Relaxed structures: Ru(0001) on Al2O3(100) (β-gallia structure)

The metal film is strained to fit the substrate, and the learned potential PET-MAD placed it. DFT then relaxed the substrate's upper half and the film's two nearest planes, with the rest of the film rigid.

The strained film alone (32 Ru atoms), relaxed in r2SCAN+rVV10:
32
Lattice="0 5.6114 0 -8.7145 0 0 0 0 29.4657" pbc="T T F"
Ru -5.83 0.535 17.586
Ru -1.398 0.531 17.556
Ru -3.613 1.863 17.566
Ru -7.971 2.004 17.565
Ru -5.755 3.334 17.559
Ru -1.471 3.346 17.582
Ru -7.967 4.665 17.565
Ru -3.616 4.813 17.566
Ru -8.629 0.534 19.643
Ru -4.309 0.535 19.647
Ru -2.113 1.903 19.644
Ru -6.469 1.972 19.645
Ru -8.667 3.338 19.643
Ru -4.271 3.34 19.646
Ru -6.469 4.707 19.647
Ru -2.113 4.778 19.641
Ru -5.792 0.534 21.793
Ru -1.435 0.534 21.793
Ru -7.971 1.937 21.793
Ru -3.614 1.937 21.793
Ru -5.792 3.34 21.793
Ru -1.435 3.34 21.793
Ru -7.971 4.742 21.793
Ru -3.614 4.742 21.793
Ru -8.697 0.534 23.921
Ru -4.34 0.534 23.921
Ru -6.518 1.937 23.921
Ru -2.161 1.937 23.921
Ru -8.697 3.34 23.921
Ru -4.34 3.34 23.921
Ru -6.518 4.742 23.921
Ru -2.161 4.742 23.921

The substrate's slab alone (24 Al and 36 O atoms), relaxed in r2SCAN+rVV10:
60
Lattice="0 5.6114 0 -8.7145 0 0 0 0 29.4657" pbc="T T F"
O -5.81 0.238 5.529
O -2.905 0.238 5.529
O 0 0.238 5.529
O -5.81 2.686 5.5
O -2.905 2.686 5.5
O 0 2.686 5.5
Al -7.262 1.467 5.748
Al -4.357 1.467 5.748
Al -1.452 1.467 5.748
Al -5.81 4.261 6.349
Al -2.905 4.261 6.349
Al 0 4.261 6.349
O -7.262 4.24 7.364
O -4.357 4.24 7.364
O -1.453 4.24 7.364
O -7.262 1.496 7.562
O -4.357 1.496 7.562
O -1.453 1.496 7.562
Al -5.81 1.459 8.522
Al -2.905 1.459 8.522
Al 0 1.459 8.522
Al -7.262 4.338 9.262
Al -4.357 4.338 9.262
Al -1.452 4.338 9.262
O -5.81 5.516 9.298
O -2.905 5.516 9.298
O 0 5.516 9.298
O -5.81 2.982 9.437
O -2.905 2.982 9.437
O 0 2.982 9.437
O -7.262 4.164 11.191
O -4.357 4.164 11.191
O -1.453 4.164 11.191
O -7.262 1.654 11.305
O -4.358 1.654 11.305
O -1.453 1.654 11.305
Al -5.81 2.824 11.384
Al -2.905 2.824 11.384
Al -0.001 2.824 11.384
Al -7.262 0.095 12.082
Al -4.357 0.095 12.082
Al -1.452 0.095 12.082
O -5.809 0.058 13.048
O -2.904 0.058 13.048
O 0 0.058 13.048
O -5.81 2.916 13.268
O -2.905 2.916 13.268
O -0.001 2.916 13.268
Al -7.263 2.897 14.28
Al -4.358 2.897 14.28
Al -1.453 2.897 14.28
Al -5.81 0.082 14.865
Al -2.905 0.082 14.865
Al 0 0.082 14.865
O -7.262 1.308 15.093
O -4.357 1.308 15.093
O -1.452 1.308 15.093
O -7.262 4.475 15.118
O -4.357 4.475 15.118
O -1.452 4.475 15.118

The strained film alone (32 Ru atoms), relaxed in r2SCAN+rVV10:
32
Lattice="0 5.6114 0 -8.7145 0 0 0 0 29.4657" pbc="T T F"
Ru -5.44 0.635 17.395
Ru -1.083 0.635 17.395
Ru -7.618 2.038 17.395
Ru -3.261 2.038 17.395
Ru -5.44 3.44 17.395
Ru -1.083 3.44 17.395
Ru -7.618 4.843 17.395
Ru -3.261 4.843 17.395
Ru -8.299 0.634 19.473
Ru -3.942 0.634 19.473
Ru -6.12 2.037 19.473
Ru -1.763 2.037 19.473
Ru -8.299 3.44 19.473
Ru -3.942 3.44 19.473
Ru -6.12 4.843 19.473
Ru -1.763 4.843 19.473
Ru -5.445 0.635 21.618
Ru -1.088 0.635 21.618
Ru -7.623 2.038 21.618
Ru -3.266 2.038 21.618
Ru -5.445 3.441 21.618
Ru -1.088 3.441 21.618
Ru -7.623 4.844 21.618
Ru -3.266 4.844 21.618
Ru -8.35 0.635 23.746
Ru -3.992 0.635 23.746
Ru -6.171 2.038 23.746
Ru -1.814 2.038 23.746
Ru -8.35 3.441 23.746
Ru -3.992 3.441 23.746
Ru -6.171 4.844 23.746
Ru -1.814 4.844 23.746
